Relaxed point defects in Nd2Zr2O7 (Fd-3m)

Each is one defect in a periodic cell, named by the atoms that it adds and removes. Nearby atoms may have rearranged, and its site needn't be the most stable one. Unless it was free, the lattice is the bulk crystal's, which may come from another functional.

Zr in place of one O atom (Nd16O55Zr17, charge +5, atomic moments summing to 0.5 μB), loosely relaxed in r2SCAN:
88
Lattice="0 10.7092 0 -10.7092 0 0 0 0 10.7092" pbc="T T T"
Zr -2.687 2.675 0.004
O -1.358 4.035 0.87
O -3.89 10.176 1.242
O -9.301 1.347 1.325
O -1.591 1.378 1.3
O -4.012 3.699 1.302
O -9.424 4.471 1.292
O -4.03 6.747 1.343
O -0.932 6.674 1.325
O -6.515 9.818 1.252
O -7.15 6.712 1.378
O -9.305 8.85 1.413
O -6.754 3.913 1.663
O -1.259 9.341 1.7
Zr -2.336 0.055 2.622
Nd -10.671 2.748 2.626
Zr -8.095 5.287 2.635
Nd -2.598 5.38 2.603
Zr -5.283 2.951 2.679
Zr 0.001 7.939 2.673
Nd -5.5 7.579 2.846
Nd -8.402 10.584 2.8
Zr -5.275 10.626 2.759
O -3.89 1.435 3.208
O -6.515 1.422 3.567
O -9.364 6.652 3.608
O -8.896 3.916 3.949
O -3.763 9.52 3.867
O -1.261 0.979 4.045
O -1.329 4.032 3.98
O -6.708 6.024 4.017
O -1.398 7.141 3.985
O -6.617 9.375 4.008
O -4.399 4.024 4.075
O -9.928 9.304 4.082
O -9.305 1.263 4.53
O -4.076 6.708 4.507
Nd -2.648 2.683 5.335
Zr -2.716 8.064 5.322
Zr 0 0.004 5.446
Zr -8.101 2.7 5.405
Nd -0.082 5.389 5.359
Nd -8.141 8.005 5.381
Zr -5.353 5.33 5.459
Nd -5.499 10.536 5.805
O -6.682 3.96 6.246
O -1.399 9.402 6.243
O -4.03 1.331 6.637
O -1.828 6.737 6.65
O -7.15 1.296 6.669
O -0.932 1.352 6.712
O -9.374 3.569 6.654
O -4.026 4.434 6.738
O -9.411 6.7 6.686
O -6.334 6.701 6.685
O -4.078 8.872 6.677
O -9.366 9.776 6.734
O -1.343 4.051 7.062
O -6.71 9.366 7.357
Nd -2.598 0.074 8.006
Nd -5.31 2.749 8.018
Zr -0.063 2.72 8.019
Nd -8.048 5.374 8.008
Zr -2.667 5.363 8.025
Nd -0.083 8.026 7.997
Zr -8.096 0.041 8.098
Zr -5.355 7.925 8.057
O -9.426 1.383 8.914
O -4.026 6.649 8.955
O -9.827 4.07 9.316
O -6.695 4.059 9.323
O -1.343 6.324 9.337
O -1.359 1.809 9.353
O -3.528 4.017 9.37
O -6.683 7.136 9.425
O -4.402 9.312 9.36
O -1.33 9.405 9.352
O -6.754 1.012 9.469
O -8.894 9.437 9.47
O -4.012 1.377 9.69
O -9.376 6.732 9.812
Zr -5.282 -0.001 10.436
Nd -10.672 0.05 10.637
Nd -8.18 2.797 10.588
Nd -5.311 5.366 10.637
Zr -0.062 5.367 10.667
Zr -8.101 7.977 10.684
Nd -2.648 8.051 10.703

Zr in place of one Nd atom (Nd15O56Zr17, charge +1), loosely relaxed in r2SCAN:
88
Lattice="0 10.7092 0 -10.7092 0 0 0 0 10.7092" pbc="T T T"
Zr -5.325 0.008 0.01
Nd -5.425 5.338 0.043
Zr -0.013 5.365 0.008
Zr -0.527 0.225 0.259
O -1.366 4.038 0.921
O -6.667 9.364 0.906
O -9.655 1.167 1.16
O -6.352 1.33 1.32
O -1.859 1.327 1.342
O -4.049 3.559 1.335
O -7.076 6.676 1.345
O -4.001 6.69 1.308
O -0.95 6.746 1.319
O -9.404 4.443 1.371
O -9.298 8.824 1.374
O -3.995 9.806 1.355
O -1.238 9.551 1.714
O -6.706 4.03 1.785
Nd -8.098 10.619 2.568
Zr -5.423 2.676 2.673
Nd -10.619 2.76 2.738
Zr -8.031 5.37 2.68
Nd -2.687 5.372 2.696
Zr -10.691 8.029 2.669
Nd -5.349 8.023 2.659
Zr -2.749 10.694 2.777
O -4.058 1.334 3.569
O -9.392 6.701 3.584
O -6.725 1.782 4.012
O -8.916 4.017 4.016
O -4.479 4.007 4.006
O -1.319 4.021 4.02
O -6.71 6.274 4.028
O -1.36 7.161 3.989
O -9.85 9.398 4.001
O -6.735 9.391 3.953
O -3.609 9.355 4.041
O -1.382 0.901 4.055
O -9.414 1.374 4.454
O -4.016 6.684 4.454
Nd -5.415 0.038 5.338
Zr -5.359 5.346 5.347
Nd -8.016 8.026 5.345
Zr -0.015 0.005 5.367
Zr -8.035 2.678 5.37
Nd -2.679 2.681 5.366
Nd -0.038 5.39 5.415
Zr -2.669 8.008 5.38
O -6.711 4.025 6.275
O -1.323 9.351 6.311
O -1.788 6.636 6.642
O -7.063 1.344 6.665
O -3.997 1.308 6.696
O -9.398 3.597 6.696
O -4.022 4.445 6.691
O -9.377 6.73 6.733
O -6.277 6.686 6.694
O -3.973 8.909 6.737
O -9.357 9.826 6.682
O -0.952 1.313 6.755
O -6.652 9.37 7.034
O -1.354 3.988 7.145
Zr -10.691 2.665 8.035
Nd -5.347 2.668 8.019
Nd -8.001 5.352 8.025
Zr -2.671 5.368 8.01
Zr -5.365 8.021 8.025
Nd -2.682 10.634 7.984
Zr -7.977 10.701 8
Nd -10.549 8.146 8.135
O -9.258 1.403 8.782
O -3.981 6.721 8.908
O -8.735 9.272 9.264
O -6.655 0.897 9.356
O -9.859 3.999 9.399
O -6.73 3.957 9.391
O -3.589 4.024 9.356
O -1.333 6.296 9.36
O -6.659 7.047 9.375
O -4.467 9.362 9.378
O -1.213 1.695 9.568
O -1.201 9.55 9.564
O -3.977 1.337 9.807
O -9.364 6.687 9.829
Nd -8.097 2.564 10.598
Nd -2.68 7.964 10.634
Zr -2.735 2.764 10.704
Zr -7.993 8.012 10.705

One interstitial O atom (Nd32O113Zr32, charge -2), relaxed in r2SCAN:
177
Lattice="-10.7092 0 10.7092 0 10.7092 10.7092 -10.7092 10.7092 0" pbc="T T T"
Zr -2.677 2.678 0
Zr -8.031 8.032 0
O -1.791 1.327 1.327
O -4.016 3.588 1.339
O -7.121 6.694 1.339
O -9.383 8.918 1.326
Zr -2.677 0 2.678
Zr -5.355 2.678 2.678
Zr -8.031 5.354 2.678
Zr -10.709 8.032 2.678
O -4.016 1.339 3.588
O -9.37 6.693 3.588
O -4.463 4.016 4.016
O -1.399 4.016 4.016
O -6.693 6.245 4.016
O -6.693 9.31 4.016
O -9.8 9.375 4.013
O -12.043 11.618 4.013
O -4.016 6.694 4.444
O -9.348 12.071 4.464
Zr -10.687 10.732 5.348
Zr -8.031 2.678 5.354
Nd -10.711 5.36 5.36
Zr -5.355 5.354 5.354
Nd -8.037 8.034 5.36
Zr -2.677 8.032 5.354
Nd -16.058 10.707 5.36
Nd -13.384 13.381 5.36
O -6.693 4.016 6.246
O -12.047 9.37 6.242
O -7.122 1.339 6.693
O -9.37 3.588 6.693
O -4.016 4.445 6.693
O -12.477 6.693 6.693
O -9.375 6.697 6.698
O -6.265 6.693 6.693
O -1.791 6.706 6.706
O -14.726 8.943 6.693
O -4.003 8.918 6.706
O -9.37 9.8 6.693
O -14.721 12.044 6.697
O -11.62 12.049 6.693
O -7.14 12.071 6.671
O -9.348 14.276 6.67
O -6.69 9.375 7.123
O -12.043 14.729 7.123
Zr -8.031 0 8.032
Zr -10.709 2.678 8.032
Nd -8.037 5.36 8.034
Zr -2.677 5.354 8.032
Nd -10.71 8.033 8.033
Zr -5.355 8.032 8.032
Nd -13.386 10.709 8.032
Zr -8.025 10.732 8.009
Nd -16.059 13.382 8.034
Zr -10.687 13.394 8.009
O -9.383 1.326 8.918
O -14.726 6.693 8.942
O -4.003 6.706 8.918
O -9.37 12.049 8.942
O -6.693 4.016 9.31
O -9.8 4.013 9.375
O -12.048 6.241 9.37
O -6.69 7.123 9.375
O -15.177 9.37 9.371
O -12.048 9.371 9.371
O -8.918 9.37 9.37
O -4.457 9.37 9.371
O -1.339 9.371 9.37
O -17.406 11.618 9.375
O -6.69 11.618 9.366
O -12.048 12.5 9.371
O -14.295 14.728 9.375
O -9.8 14.729 9.366
O -6.693 14.726 9.431
O -12.048 16.961 9.371
O -9.37 6.693 9.8
O -14.726 12.049 9.799
O -4.004 12.036 9.823
O -9.383 17.415 9.824
Zr -10.686 5.348 10.732
Nd -16.058 5.36 10.707
Nd -13.386 8.033 10.709
Zr -8.025 8.009 10.732
Nd -21.415 10.713 10.713
Zr -16.071 10.732 10.732
Nd -10.71 10.709 10.709
Zr -5.355 10.709 10.709
Nd -18.723 13.405 10.713
Zr -13.409 13.394 10.732
Nd -8.037 13.381 10.707
Nd -16.082 16.046 10.712
Zr -10.709 16.063 10.709
Nd -13.39 18.738 10.713
O -12.043 4.012 11.618
O -17.405 9.375 11.618
O -6.69 9.366 11.618
O -12.052 14.728 11.618
O -14.721 6.697 12.044
O -11.619 6.693 12.049
O -9.37 8.943 12.049
O -14.726 9.8 12.049
O -4.003 9.824 12.036
O -20.079 12.048 12.049
O -12.476 12.049 12.049
O -9.375 12.044 12.044
O -6.265 12.048 12.048
O -9.371 15.154 12.048
O -14.726 17.401 12.049
O -11.595 17.415 12.035
O -9.348 4.463 12.071
O -7.141 6.671 12.071
O -16.955 12.071 12.071
O -14.748 14.277 12.071
O -17.402 14.726 12.215
O -12.048 9.371 12.5
O -6.693 14.725 12.496
O -12.048 20.08 12.489
Nd -13.384 5.36 13.381
Nd -16.058 8.035 13.381
Zr -10.686 8.009 13.394
Nd -18.723 10.712 13.405
Zr -13.409 10.732 13.394
Nd -8.037 10.707 13.381
Nd -21.415 13.405 13.405
Nd -10.712 13.381 13.381
Nd -13.389 16.046 13.405
Nd -16.082 18.738 13.405
Zr -16.163 13.486 13.486
Zr -18.641 15.964 13.486
O -9.348 6.671 14.276
O -14.748 12.071 14.278
O -12.043 7.123 14.729
O -14.295 9.375 14.728
O -9.8 9.366 14.729
O -6.693 9.431 14.725
O -12.052 11.618 14.729
O -17.403 12.214 14.725
O -6.693 12.495 14.725
O -19.913 14.726 14.726
O -17.402 14.725 14.725
O -14.891 14.726 14.725
O -11.987 14.726 14.725
O -8.923 14.725 14.725
O -17.403 17.235 14.726
O -12.052 17.832 14.722
O -14.295 20.075 14.722
O -9.371 12.049 15.153
O -14.748 17.38 15.174
Nd -16.082 10.712 16.046
Nd -13.39 13.405 16.046
Zr -18.641 13.487 15.964
Nd -21.416 16.046 16.046
Zr -16.163 15.964 15.964
Nd -18.723 18.738 16.046
Zr -10.709 10.709 16.063
Zr -13.409 18.719 16.057
O -12.047 9.37 16.962
O -17.403 14.726 17.236
O -9.383 9.824 17.415
O -14.726 12.048 17.402
O -11.595 12.036 17.415
O -14.748 15.172 17.38
O -20.079 17.401 17.402
O -16.954 17.38 17.38
O -12.052 14.722 17.832
O -17.406 20.075 17.832
Nd -13.39 10.713 18.738
Nd -16.082 13.405 18.738
Nd -18.723 16.046 18.738
Zr -13.409 16.057 18.718
Nd -21.415 18.738 18.738
Zr -16.071 18.719 18.718
O -12.048 12.488 20.08
O -14.295 14.722 20.076
O -17.406 17.832 20.075
O -19.639 20.08 20.08
